Relaxed surfaces of LiTiCrO4 (P4322)

Miller indices refer to the conventional cell with roughly a = 5.9 Å, c = 8.3 Å. A slab's termination, or an adsorbate's site, needn't be the most stable one. Unless it was free, the lattice is the bulk crystal's, which may come from another functional.

A (110) slab (16 Cr, 16 Li, 64 O and 16 Ti atoms), relaxed in r2SCAN:
112
Lattice="8.2996 0 0 0 8.2876 0 0 0 31.2992" pbc="T T F"
Li 1.469 1.695 8.039
O 5.319 0.192 8.284
O 7.147 1.94 8.322
O 1.24 4.185 8.295
O 2.968 6.036 8.287
Cr 7.194 0.038 8.51
O 3.231 2.183 8.478
O 5.037 3.976 8.518
Cr 1.082 6.107 8.476
O 7.387 6.326 8.497
O 0.917 8.172 8.49
Ti 5.297 2.013 8.597
Ti 3.097 4.239 8.613
Li 4.151 7.254 9.22
Li 8.197 3.224 9.357
Ti 7.16 6.169 10.318
O 5.109 2.138 10.442
O 0.927 6.284 10.365
O 7.366 8.154 10.394
Ti 1.106 8.251 10.398
O 3.006 0.063 10.542
O 1.127 1.934 10.507
Cr 3.112 2.042 10.474
O 3.201 4.043 10.458
Cr 5.186 4.133 10.498
O 5.272 6.114 10.545
O 7.159 4.244 10.584
Li 2.056 5.179 11.548
Li 6.247 1.004 11.552
O 1.118 0.095 12.401
O 2.978 1.963 12.443
O 7.164 6.098 12.425
O 5.303 4.229 12.472
Cr 5.175 6.209 12.53
Cr 3.112 8.277 12.528
Ti 1.042 2.055 12.561
O 7.375 2.177 12.629
O 0.922 4.02 12.628
Ti 7.225 4.193 12.608
O 3.194 6.295 12.655
O 5.09 8.19 12.653
Li 4.141 3.088 13.568
Li 8.295 7.24 13.564
O 0.951 2.14 14.482
O 7.357 4.042 14.515
O 5.072 6.318 14.524
O 3.218 8.166 14.52
Cr 7.271 2.057 14.615
Cr 1.038 4.124 14.621
Ti 3.065 6.207 14.572
Ti 5.225 8.276 14.57
O 7.147 0.073 14.699
O 5.278 1.949 14.724
O 3.025 4.243 14.724
O 1.145 6.109 14.701
Li 2.079 1.027 15.642
Li 6.221 5.171 15.658
O 5.275 0.099 16.575
O 7.155 1.965 16.598
O 1.153 4.216 16.601
O 3.021 6.093 16.575
Ti 5.235 2.063 16.727
Ti 3.074 4.132 16.729
Cr 1.029 6.2 16.684
Cr 7.262 8.268 16.678
O 3.228 2.175 16.775
O 5.081 4.022 16.779
O 7.348 6.284 16.817
O 0.943 8.186 16.784
Li 0.005 3.096 17.735
Li 4.159 7.232 17.731
O 5.105 2.152 18.644
O 3.21 4.046 18.646
Ti 1.075 0.049 18.692
Ti 7.258 6.199 18.738
O 0.924 6.321 18.67
O 7.378 8.164 18.671
O 2.996 0.085 18.827
Cr 3.125 2.065 18.769
Cr 5.188 4.133 18.772
O 1.136 1.954 18.874
O 7.182 4.239 18.898
O 5.322 6.107 18.856
Li 2.053 5.148 19.747
Li 6.243 1.036 19.751
O 1.141 0.101 20.715
O 3.028 1.97 20.754
O 5.293 4.207 20.758
O 7.173 6.077 20.792
Cr 5.188 6.186 20.826
O 5.099 8.187 20.841
Cr 3.114 8.277 20.801
O 7.373 2.14 20.935
O 0.934 4.011 20.905
Ti 7.194 4.107 20.901
O 3.19 6.282 20.857
Ti 1.139 2.025 20.981
Li 0.102 7.368 21.943
Li 4.149 3.11 22.079
Ti 5.202 0.095 22.686
Ti 3.003 6.156 22.703
Cr 7.218 1.963 22.823
O 0.912 2.182 22.802
O 7.383 4.029 22.809
Cr 1.105 4.182 22.79
O 5.069 6.327 22.821
O 3.263 8.12 22.781
O 7.06 0.042 23.004
O 5.331 1.892 23.012
O 2.98 4.335 23.015
O 1.153 6.084 22.978
Li 6.83 5.838 23.26

A (102) slab (32 Cr, 32 Li, 128 O and 32 Ti atoms), relaxed in r2SCAN:
224
Lattice="11.7374 0 0 0 14.3684 0 0 0 29.7675" pbc="T T F"
O 0.098 13.024 7.326
O 7.298 0.935 8.167
O 1.452 1.014 8.188
O 4.405 1.124 8.333
O 10.248 1.147 8.287
Li 7.302 2.794 8.292
Li 1.491 2.856 8.277
Cr 10.235 4.715 8.328
Cr 1.122 11.821 8.271
Ti 0.016 14.305 8.595
O 8.458 10.417 8.747
O 8.915 3.679 8.928
O 11.582 3.684 8.916
O 2.626 10.703 8.853
O 0.08 10.498 8.953
Cr 8.733 0.012 9.057
Cr 2.905 0.114 9.062
O 2.956 3.597 9.096
O 5.816 3.579 9.086
Ti 5.991 0.099 9.158
Li 10.099 11.357 9.524
O 1.449 13.176 9.525
Ti 4.32 2.548 9.598
O 10.279 5.873 9.704
O 7.305 13.274 9.671
Ti 10.336 2.252 9.845
O 10.278 13.338 9.751
O 4.404 13.353 9.76
O 4.409 5.917 9.917
Ti 1.504 9.751 9.92
Li 3.981 11.546 9.923
O 1.407 5.941 9.981
O 7.349 5.946 9.969
Li 10.353 7.752 10.035
Ti 7.637 9.621 9.974
Li 4.405 7.74 10.074
Ti 5.792 4.887 10.411
O 3.095 1.162 10.608
O 5.754 1.152 10.636
O 8.947 1.16 10.576
O 11.609 1.164 10.554
Cr 2.957 4.826 10.596
Cr 8.777 4.813 10.637
O 6.068 8.547 10.615
Ti 0.102 4.838 10.744
O 2.775 8.462 10.695
O 8.778 8.408 10.791
O 0.162 8.461 10.787
O 10.298 3.66 11.239
O 4.423 3.69 11.263
Cr 10.292 14.316 11.444
Cr 4.387 0.006 11.476
Li 1.505 1.785 11.496
Li 7.336 1.835 11.525
O 1.435 3.774 11.511
O 7.381 3.768 11.506
Cr 1.495 7.196 11.497
Cr 7.356 7.161 11.489
O 1.479 10.646 11.543
O 7.418 10.638 11.531
Li 1.437 12.649 11.452
Li 7.35 12.614 11.46
O 4.426 10.723 11.635
O 10.301 10.68 11.707
O 0.129 5.921 12.274
O 2.794 5.927 12.298
O 6.044 5.926 12.265
O 8.676 5.92 12.264
Ti 5.873 9.53 12.362
Cr 2.96 9.566 12.353
Cr 8.843 9.558 12.447
O 3.07 13.193 12.41
O 8.968 13.19 12.413
O 11.61 13.2 12.433
Ti 11.732 9.488 12.456
O 5.735 13.213 12.453
O 7.312 8.449 13.031
Li 4.42 3 13.09
Ti 7.332 4.76 13.111
O 1.483 8.448 13.059
O 4.449 8.521 13.127
O 4.417 1.031 13.202
O 10.306 1.008 13.171
Li 10.267 2.989 13.171
Li 4.441 6.539 13.183
Li 10.247 6.54 13.232
Ti 4.352 12.011 13.171
Ti 10.243 11.977 13.162
O 1.458 1.132 13.344
O 7.338 1.127 13.342
Ti 1.607 4.813 13.264
O 10.308 8.514 13.256
O 3.109 10.722 13.944
O 5.751 10.704 13.892
Ti 0.02 0.041 14.014
Cr 2.922 0.002 14.047
Cr 8.834 0 14.003
Ti 5.855 0.09 13.985
O 8.978 10.732 14
O 11.62 10.711 13.962
O 2.825 3.645 14.108
O 6.012 3.647 14.113
O 0.164 3.672 14.123
O 8.664 3.657 14.102
O 4.423 13.212 14.698
O 10.299 13.215 14.7
Cr 4.419 9.554 14.835
Cr 1.497 2.373 14.891
Cr 7.366 2.394 14.877
O 1.477 5.799 14.888
O 7.317 5.785 14.887
Li 7.359 7.746 14.884
Li 1.485 7.768 14.907
Cr 10.288 9.582 14.933
Li 1.49 11.389 14.884
Li 7.354 11.367 14.861
O 7.346 13.336 14.88
O 1.449 13.35 14.882
O 4.43 5.92 15.068
O 10.292 5.923 15.07
O 6.033 1.095 15.646
O 0.144 1.119 15.655
O 2.795 1.11 15.666
O 8.694 1.122 15.66
Cr 8.791 4.765 15.721
Ti 5.889 4.726 15.754
Ti 11.723 4.676 15.783
Cr 2.966 4.767 15.765
O 3.109 8.403 15.768
O 5.751 8.424 15.806
O 8.978 8.414 15.824
O 11.62 8.431 15.876
O 1.469 3.64 16.426
O 7.327 3.634 16.424
O 4.439 10.621 16.512
Li 4.379 12.595 16.536
Ti 7.476 14.323 16.504
Li 4.398 1.778 16.596
O 10.285 3.736 16.567
O 4.437 3.759 16.597
Ti 10.221 7.124 16.597
Ti 4.374 7.158 16.605
O 10.318 10.615 16.641
Li 10.309 12.596 16.585
Ti 1.464 0.006 16.657
Li 10.288 1.767 16.678
O 1.444 10.686 16.738
O 7.352 10.687 16.709
O 5.742 5.935 17.335
O 11.603 5.922 17.315
Cr 2.974 9.577 17.321
Ti 5.863 9.647 17.312
O 3.099 5.945 17.355
O 8.938 5.942 17.358
Ti 0.004 9.605 17.405
Cr 8.829 9.569 17.415
O 0.176 13.209 17.503
O 2.807 13.215 17.504
O 5.998 13.213 17.495
O 8.663 13.209 17.47
O 10.295 8.413 18.133
O 4.433 8.455 18.061
Li 1.467 2.931 18.243
O 1.549 8.497 18.237
O 7.348 8.489 18.225
O 1.512 0.998 18.262
O 7.304 0.993 18.257
Li 7.374 2.981 18.272
Cr 4.423 4.819 18.324
Cr 10.256 4.761 18.292
Li 1.481 6.521 18.307
Li 7.306 6.486 18.315
Cr 7.364 11.939 18.271
Cr 1.487 11.974 18.279
O 4.43 1.106 18.528
O 10.292 1.077 18.505
O 2.909 10.727 18.977
O 6.031 10.674 18.981
Ti 5.971 14.297 19.024
O 11.623 3.615 19.132
O 8.644 10.673 19.073
Cr 2.908 14.322 19.131
O 3.079 3.606 19.192
O 5.74 3.602 19.214
O 8.963 3.604 19.16
O 0.2 10.588 19.153
Cr 8.825 14.309 19.172
Ti 11.661 14.248 19.357
Li 4.485 11.384 19.732
Li 10.274 11.396 19.694
Li 9.849 7.589 19.845
Ti 7.373 9.384 19.848
Ti 1.768 9.514 19.794
O 1.48 13.189 19.799
O 7.276 13.194 19.787
Ti 4.467 2.515 19.922
O 10.278 13.218 19.851
O 4.408 5.797 20.017
O 10.272 5.782 20.009
O 1.436 5.861 20.097
O 4.41 13.262 20.065
Ti 10.189 2.219 20.17
O 7.318 5.959 20.243
Li 4.229 7.778 20.244
Ti 0.122 4.668 20.61
O 8.825 1.17 20.672
O 11.685 1.188 20.682
Cr 8.773 4.652 20.706
Cr 2.864 4.755 20.71
O 3.047 1.087 20.84
O 5.948 8.637 20.814
O 5.713 1.083 20.853
O 8.494 8.432 20.914
O 2.588 8.718 21.022
Ti 5.885 4.83 21.172
Cr 4.366 0.052 21.44
O 10.274 3.643 21.435
Li 7.36 1.91 21.492
Li 1.434 1.973 21.476
O 4.379 3.62 21.481
Cr 6.99 7.314 21.497
O 1.429 3.832 21.601
O 7.32 3.753 21.58
O 5.966 6.11 22.441

A (001) slab (16 Cr, 16 Li, 64 O and 16 Ti atoms), relaxed in r2SCAN:
112
Lattice="8.2996 0 0 0 8.2996 0 0 0 31.2752" pbc="T T F"
Li 4.765 5.631 8.012
O 3.254 1.147 8.332
O 4.972 3.02 8.273
O 7.332 5.335 8.31
O 0.863 7.105 8.271
O 7.151 0.892 8.532
Cr 5.156 1.072 8.492
O 1.221 3.255 8.497
O 3.02 5.074 8.52
Cr 0.979 5.19 8.494
O 5.35 7.37 8.451
Ti 3.138 2.93 8.611
Ti 7.377 7.157 8.595
Li 2.053 8.285 9.246
Li 6.317 4.018 9.302
O 5.314 0.975 10.385
Ti 7.296 1.159 10.369
O 3.027 3.216 10.448
O 1.145 5.121 10.389
Ti 3.099 5.315 10.422
Cr 5.192 7.306 10.446
O 7.195 7.375 10.431
Cr 1.043 3.143 10.461
O 5.074 5.304 10.511
O 3.204 7.197 10.535
O 0.941 1.147 10.562
O 7.364 3.041 10.553
Li 4.166 2.065 11.553
Li 0.015 6.231 11.557
O 7.388 1.154 12.415
O 3.235 5.305 12.4
O 5.101 7.167 12.427
Ti 1.05 1.102 12.547
O 0.948 3.021 12.453
Cr 7.273 3.134 12.539
Ti 5.225 5.244 12.523
Cr 3.123 7.297 12.532
O 2.997 0.964 12.631
O 5.281 3.245 12.641
O 7.147 5.116 12.62
O 1.134 7.391 12.651
Li 6.238 0.022 13.544
Li 2.088 4.17 13.554
O 1.129 0.94 14.5
O 7.148 3.221 14.518
O 5.273 5.099 14.473
O 3.007 7.364 14.513
Cr 3.12 1.045 14.601
Ti 5.229 3.083 14.604
Cr 7.265 5.201 14.6
Ti 1.089 7.229 14.606
O 5.104 1.167 14.688
O 3.225 3.037 14.71
O 0.947 5.314 14.686
O 7.377 7.192 14.715
Li 8.296 2.091 15.641
Li 4.153 6.241 15.634
O 3.203 1.164 16.589
O 5.073 3.042 16.56
O 7.346 5.317 16.587
O 0.925 7.187 16.565
Cr 5.184 1.051 16.675
Ti 3.06 3.079 16.669
Cr 1.03 5.195 16.675
Ti 7.221 7.232 16.672
O 7.176 0.95 16.802
O 1.142 3.215 16.762
O 3.021 5.09 16.776
O 5.301 7.371 16.757
Li 2.062 0.02 17.722
Li 6.211 4.171 17.731
O 3.016 3.241 18.624
O 1.153 5.114 18.644
O 7.168 7.394 18.634
O 5.302 0.966 18.655
Cr 1.027 3.147 18.744
Ti 3.1 5.252 18.728
Cr 5.177 7.284 18.736
Ti 7.225 1.094 18.753
O 7.348 3.018 18.848
O 3.202 7.171 18.823
O 0.915 1.155 18.875
O 5.061 5.304 18.86
Li 4.135 2.081 19.718
Li 8.283 6.215 19.723
O 0.946 3.047 20.74
O 3.209 5.297 20.713
O 5.085 7.19 20.723
O 7.376 1.154 20.764
O 5.254 3.225 20.844
Cr 7.257 3.157 20.83
Cr 3.107 7.293 20.814
O 1.122 7.366 20.828
O 3.005 0.971 20.887
Ti 1.051 1.165 20.854
O 7.136 5.125 20.891
Ti 5.153 5.309 20.906
Li 2.097 4.135 22.029
Li 6.133 8.168 21.973
Ti 5.073 3.007 22.681
O 5.298 5.042 22.744
Ti 1.012 7.08 22.664
O 1.13 0.924 22.755
Cr 3.171 1.04 22.781
O 7.1 3.221 22.824
Cr 7.293 5.221 22.783
O 2.929 7.405 22.779
O 0.896 5.297 22.944
O 5.118 1.186 22.965
O 3.286 2.955 23.004
O 7.477 7.169 23.003
Li 7.684 1.481 23.264

A (110) slab (16 Cr, 16 Li, 64 O and 16 Ti atoms), relaxed in r2SCAN:
112
Lattice="8.2996 0 0 0 8.2876 0 0 0 31.305" pbc="T T F"
Li 4.699 7.874 8.029
O 5.027 2.167 8.305
O 3.254 3.99 8.287
O 0.855 6.382 8.303
O 7.384 8.139 8.331
O 2.954 0.094 8.466
Cr 3.174 2.147 8.528
Cr 5.088 4.063 8.506
O 5.334 6.146 8.454
O 1.127 1.91 8.57
O 7.138 4.309 8.574
Ti 7.303 6.248 8.604
Ti 0.981 8.243 8.593
Li 2.106 5.176 9.203
Li 6.31 1.177 9.315
O 1.108 0.08 10.42
O 3.014 1.971 10.432
Ti 1.105 2.194 10.444
O 5.257 4.237 10.413
O 7.162 6.132 10.434
Cr 5.145 6.218 10.447
Ti 7.176 4.054 10.459
O 5.086 8.202 10.52
Cr 3.113 8.278 10.459
O 7.376 2.178 10.569
O 0.911 4.063 10.554
O 3.181 6.298 10.562
Li 4.136 3.111 11.552
Li 8.29 7.253 11.596
O 0.942 2.174 12.422
O 7.336 4.055 12.426
O 5.059 6.334 12.431
O 3.223 8.176 12.439
Ti 5.223 0.013 12.476
Ti 3.056 6.206 12.489
O 7.138 0.092 12.633
O 5.274 1.96 12.649
Cr 7.28 2.081 12.564
Cr 1.002 4.145 12.559
O 1.14 6.134 12.643
O 3.005 4.258 12.657
Li 2.058 1.046 13.558
Li 6.216 5.177 13.561
O 5.264 0.109 14.482
O 7.14 1.983 14.537
O 1.134 4.235 14.535
O 3.013 6.104 14.501
Cr 7.254 0.001 14.61
Cr 1.023 6.219 14.616
Ti 5.216 2.07 14.658
O 3.211 2.184 14.704
O 5.063 4.029 14.699
Ti 3.055 4.147 14.664
O 7.34 6.305 14.724
O 0.936 8.204 14.729
Li 4.139 7.253 15.64
Li 8.288 3.106 15.665
Ti 1.066 0.002 16.648
O 5.086 2.155 16.576
O 3.19 4.055 16.581
Ti 7.204 6.213 16.641
O 0.913 6.33 16.606
O 7.361 8.175 16.601
Cr 3.104 2.071 16.695
Cr 5.173 4.141 16.689
O 2.99 0.089 16.768
O 1.114 1.963 16.823
O 7.163 4.255 16.804
O 5.284 6.124 16.77
Li 6.208 1.026 17.747
Li 2.066 5.182 17.744
O 7.155 6.101 18.648
O 1.124 0.112 18.656
O 2.989 1.98 18.672
O 5.29 4.226 18.662
Cr 5.152 6.215 18.746
Cr 3.13 8.278 18.741
Ti 1.073 2.059 18.829
Ti 7.206 4.154 18.816
O 7.373 2.184 18.866
O 0.909 4.025 18.874
O 3.186 6.305 18.879
O 5.092 8.185 18.883
Li 4.14 3.107 19.709
Li 8.286 7.249 19.753
O 7.331 4.061 20.743
O 3.226 8.182 20.736
Cr 7.263 2.082 20.846
O 0.936 2.158 20.785
Ti 3.026 6.306 20.846
O 5.061 6.297 20.751
O 7.164 0.101 20.873
O 5.257 1.992 20.885
Cr 0.995 4.141 20.858
O 3.012 4.228 20.871
O 1.107 6.123 20.892
Ti 5.255 8.166 20.861
Li 2.16 0.895 21.99
Li 6.256 5.184 22.102
O 5.277 0.162 22.735
Ti 5.131 2.116 22.712
Ti 3.153 4.111 22.701
O 2.988 6.05 22.731
O 7.103 1.977 22.839
Cr 0.938 6.296 22.799
Cr 7.324 8.212 22.777
O 1.185 4.214 22.851
O 3.234 2.22 22.974
O 5.004 3.977 23.002
O 7.404 6.37 23.018
O 0.878 8.192 23
Li 0.55 2.485 23.276

A (110) slab (16 Cr, 16 Li, 64 O and 16 Ti atoms), relaxed in r2SCAN with the first 50 atoms held:
112
Lattice="8.2996 0 0 0 8.2876 0 0 0 30.3745" pbc="T T F"
O 1.129 0.112 12.425
O 3.002 1.983 12.449
O 5.298 4.232 12.449
O 7.171 6.104 12.425
Cr 3.12 0 12.53
Cr 5.18 6.216 12.53
Ti 1.082 2.072 12.582
O 7.375 2.184 12.629
O 0.925 4.032 12.629
Ti 7.217 4.144 12.582
O 3.2 6.304 12.648
O 5.099 8.199 12.648
Li 4.15 3.108 13.578
Li 0 7.252 13.572
O 0.95 2.16 14.502
O 7.35 4.055 14.502
O 5.075 6.328 14.521
O 3.225 8.176 14.521
Ti 5.232 0 14.567
Cr 7.269 2.072 14.619
Cr 1.03 4.144 14.619
Ti 3.067 6.216 14.567
O 7.152 0.089 14.7
O 5.279 1.96 14.725
O 3.021 4.256 14.725
O 1.148 6.127 14.7
Li 2.078 1.036 15.65
Li 6.222 5.18 15.65
O 5.279 0.112 16.574
O 7.152 1.983 16.599
O 1.148 4.232 16.599
O 3.021 6.104 16.574
Cr 7.269 0 16.68
Ti 5.232 2.072 16.732
Ti 3.067 4.144 16.732
Cr 1.03 6.216 16.68
O 3.225 2.184 16.778
O 5.075 4.032 16.778
O 7.35 6.304 16.797
O 0.95 8.199 16.797
Li 0 3.108 17.727
Li 4.15 7.252 17.722
Ti 1.082 0 18.717
O 5.099 2.16 18.652
O 3.2 4.055 18.652
Ti 7.217 6.216 18.717
O 0.925 6.328 18.671
O 7.375 8.176 18.671
Cr 3.12 2.072 18.769
Cr 5.18 4.144 18.769
Li 5.55 5.783 8.046
Li 1.473 1.718 8.067
O 1.242 4.157 8.243
O 3.093 6.012 8.238
O 5.319 0.143 8.296
O 7.126 1.952 8.303
Cr 1.092 6.157 8.316
Cr 7.222 0.051 8.528
O 3.259 2.19 8.469
O 5.068 4.006 8.468
O 7.335 6.341 8.484
O 0.917 8.216 8.488
Ti 5.285 1.982 8.593
Ti 3.034 4.222 8.607
Li 8.213 3.213 9.371
Li 4.057 7.337 9.367
O 5.119 2.147 10.425
O 3.202 4.056 10.449
Ti 7.271 6.189 10.426
O 0.92 6.326 10.434
Ti 1.106 8.238 10.429
O 7.376 8.181 10.409
O 3.009 0.09 10.549
O 1.143 1.953 10.513
Cr 3.115 2.06 10.485
Cr 5.193 4.153 10.485
O 5.308 6.12 10.494
O 7.17 4.255 10.568
Li 6.248 1.017 11.572
Li 2.063 5.188 11.573
O 3.001 0.092 18.824
O 5.299 6.125 18.825
O 1.134 1.945 18.864
O 7.164 4.271 18.864
Li 6.252 1.057 19.757
Li 2.051 5.162 19.774
O 1.131 0.096 20.721
O 3.01 1.986 20.743
O 5.291 4.236 20.741
O 7.176 6.119 20.724
Cr 3.11 0.009 20.812
Cr 5.19 6.207 20.813
O 5.104 8.206 20.842
O 7.357 2.169 20.901
O 0.928 4.033 20.906
O 3.202 6.305 20.852
Ti 1.11 2.033 20.954
Ti 7.199 4.194 20.957
Li 4.153 3.125 22.037
Li 0.019 7.251 22.038
Ti 5.209 0.024 22.683
Ti 3.04 6.143 22.707
Cr 7.173 1.976 22.763
O 0.861 2.188 22.779
O 7.382 3.971 22.78
Cr 1.093 4.201 22.796
O 5.074 6.388 22.777
O 3.287 8.18 22.775
O 7.12 0.183 22.94
O 5.379 1.929 22.953
O 2.987 4.327 22.974
O 1.222 6.093 22.97

A (210) slab (32 Cr, 32 Li, 128 O and 32 Ti atoms), relaxed in r2SCAN:
224
Lattice="8.2876 0 0 0 26.2457 0 0 0 26.2456" pbc="T T F"
O 6.069 10.306 7.357
O 6.069 23.428 7.358
O 4.157 8.303 7.878
O 4.157 21.426 7.878
O 8.038 8.32 8.036
Cr 6.078 8.447 7.978
O 8.038 21.443 8.036
Cr 6.078 21.57 7.979
O 5.944 6.511 8.366
O 5.944 19.633 8.366
Li 3.226 9.728 8.631
O 6.027 13.105 8.557
Li 3.226 22.851 8.631
O 6.027 26.227 8.557
Cr 4.237 0.007 8.714
O 2.13 6.41 8.717
Li 8.082 6.442 8.745
Ti 4.121 6.691 8.713
Cr 4.236 13.13 8.714
O 2.13 19.533 8.717
Li 8.081 19.565 8.745
Ti 4.12 19.813 8.712
Ti 6.341 11.115 8.867
Ti 6.341 24.238 8.867
O 0.14 4.469 9.1
O 8.161 11.006 9.133
O 0.139 17.593 9.101
O 8.161 24.129 9.133
Li 6.189 4.707 9.231
O 4.091 11.399 9.179
Li 6.19 17.831 9.232
O 4.091 24.521 9.179
O 3.997 4.728 9.303
O 3.996 17.851 9.303
Ti 2.008 4.585 9.449
Ti 2.008 17.708 9.449
Ti 0.022 9.125 9.578
Ti 0.022 22.248 9.578
O 1.937 2.735 9.672
O 6.275 9.293 9.687
O 1.936 15.858 9.671
O 6.275 22.415 9.687
Cr 0.052 2.748 9.917
Cr 0.051 15.871 9.917
O 6.338 2.656 9.962
O 1.957 9.148 9.962
O 6.338 15.779 9.962
O 1.957 22.27 9.962
Li 0.748 12.285 10.157
Li 0.748 25.408 10.156
O 4.2 0.603 10.411
Cr 6.212 0.709 10.441
O 4.199 13.726 10.411
Cr 6.211 13.831 10.441
O 8.188 0.822 10.519
O 4.03 7.121 10.524
Cr 2.027 7.241 10.547
O 8.188 13.944 10.519
O 4.03 20.243 10.524
Cr 2.027 20.364 10.547
O 0.087 7.386 10.553
O 0.088 20.509 10.553
O 6.061 11.922 10.963
O 6.061 25.045 10.963
Li 3.041 2.022 11.103
O 2.122 5.314 11.15
Li 3.04 15.145 11.103
O 2.122 18.437 11.15
Cr 4.113 5.255 11.216
Li 5.224 8.528 11.17
Ti 4.22 11.729 11.238
Cr 4.113 18.377 11.216
Li 5.224 21.65 11.17
Ti 4.22 24.852 11.238
O 6.073 5.132 11.268
O 2.174 11.747 11.286
O 6.073 18.255 11.268
O 2.175 24.87 11.286
O 8.17 3.16 11.772
Ti 6.156 3.291 11.75
O 0.083 9.742 11.756
O 4.047 9.983 11.835
O 8.17 16.283 11.772
Ti 6.155 16.414 11.75
O 0.083 22.865 11.756
O 4.047 23.106 11.835
O 4.214 3.392 11.934
Ti 1.926 9.857 11.857
O 4.213 16.514 11.934
Ti 1.926 22.98 11.857
O 6.313 1.374 12.296
O 6.313 14.497 12.296
Ti 0.004 1.248 12.405
Cr 8.264 7.872 12.428
O 1.955 7.988 12.367
Li 7.187 11.138 12.445
Ti 0.003 14.37 12.405
Cr 8.264 20.995 12.428
O 1.955 21.111 12.367
Li 7.187 24.261 12.445
Li 0.989 4.589 12.544
Li 0.988 17.711 12.544
O 1.945 1.276 12.586
O 6.295 7.809 12.607
O 1.945 14.399 12.586
O 6.295 20.932 12.607
O 4.047 12.349 13.028
O 4.047 25.472 13.028
O 4.226 5.777 13.135
Cr 6.217 5.9 13.112
Cr 2.073 12.472 13.134
O 0.082 12.595 13.11
O 4.225 18.899 13.135
Cr 6.217 19.023 13.112
Cr 2.073 25.595 13.134
O 0.082 25.718 13.111
O 8.191 6.023 13.217
O 8.19 19.146 13.217
O 2.152 10.563 13.639
O 2.152 23.686 13.638
Li 5.133 0.661 13.701
O 6.089 3.973 13.66
Li 5.132 13.783 13.702
O 6.088 17.096 13.66
Ti 4.148 4.001 13.84
Li 3.043 7.234 13.801
Cr 4.121 10.5 13.818
Ti 4.147 17.124 13.84
Li 3.043 20.357 13.801
Cr 4.121 23.623 13.818
O 2.169 3.875 13.949
O 6.099 10.384 13.878
O 2.169 16.998 13.949
O 6.099 23.507 13.878
O 0.07 1.858 14.312
O 0.069 14.98 14.312
O 8.191 8.389 14.411
Ti 6.07 8.515 14.389
O 8.19 21.512 14.41
Ti 6.07 21.638 14.389
Ti 2.012 1.958 14.495
O 4.026 2.089 14.474
O 4.227 8.63 14.49
Ti 2.012 15.081 14.495
O 4.026 15.212 14.474
O 4.227 21.753 14.49
O 1.929 0.117 14.978
Ti 0.076 6.643 15.008
O 6.318 6.625 14.96
Cr 8.257 13.117 15.03
O 1.929 13.24 14.978
O 6.318 19.748 14.96
Ti 0.076 19.766 15.008
Cr 8.257 26.24 15.03
Li 7.184 3.227 15.142
Li 1.08 9.844 15.076
O 6.266 13.058 15.096
Li 7.184 16.35 15.142
Li 1.08 22.967 15.076
O 6.266 26.181 15.096
O 1.918 6.45 15.283
O 1.917 19.573 15.283
O 4.044 4.428 15.727
O 4.231 10.986 15.693
Cr 6.171 11.131 15.698
O 8.173 11.252 15.722
O 4.044 17.551 15.727
O 4.231 24.109 15.693
Cr 6.171 24.254 15.698
O 8.174 24.374 15.722
Cr 2.068 4.541 15.805
O 0.056 4.646 15.835
Cr 2.068 17.663 15.805
O 0.056 17.769 15.834
Li 4.892 6.086 16.089
Li 4.892 19.209 16.089
Cr 4.196 2.501 16.329
O 2.194 2.593 16.283
O 6.101 9.224 16.283
Cr 4.195 15.624 16.329
O 2.194 15.716 16.283
O 6.1 22.347 16.283
O 6.081 2.514 16.574
O 2.131 9.079 16.559
O 6.08 15.637 16.574
O 2.131 22.202 16.559
Ti 4.166 9.247 16.668
Ti 4.166 22.369 16.668
Ti 6.152 0.664 16.796
Ti 6.152 13.787 16.796
O 8.141 0.521 16.943
O 8.14 13.644 16.942
Li 2.045 0.542 17.015
Li 2.047 13.664 17.014
O 4.284 0.78 17.146
O 8.235 6.974 17.067
O 4.018 7.366 17.112
O 4.283 13.902 17.145
O 8.235 20.096 17.067
O 4.017 20.489 17.112
Ti 2.197 7.257 17.378
Ti 2.197 20.379 17.379
Cr 0.093 5.242 17.532
Ti 8.264 11.682 17.533
Li 3.938 11.93 17.5
O 6.274 11.962 17.529
Cr 0.092 18.365 17.532
Ti 8.265 24.804 17.533
Li 3.939 25.053 17.501
O 6.274 25.085 17.528
Li 7.37 8.644 17.615
Li 7.37 21.767 17.615
O 1.884 5.268 17.688
O 1.883 18.39 17.688
O 1.8 11.862 17.879
O 1.8 24.984 17.879
O 3.894 10.052 18.209
O 3.894 23.174 18.209
Cr 1.934 9.925 18.267
Cr 1.934 23.048 18.267
O 0.013 10.069 18.367
O 0.013 23.192 18.367
O 1.925 8.067 18.888
O 1.925 21.189 18.888
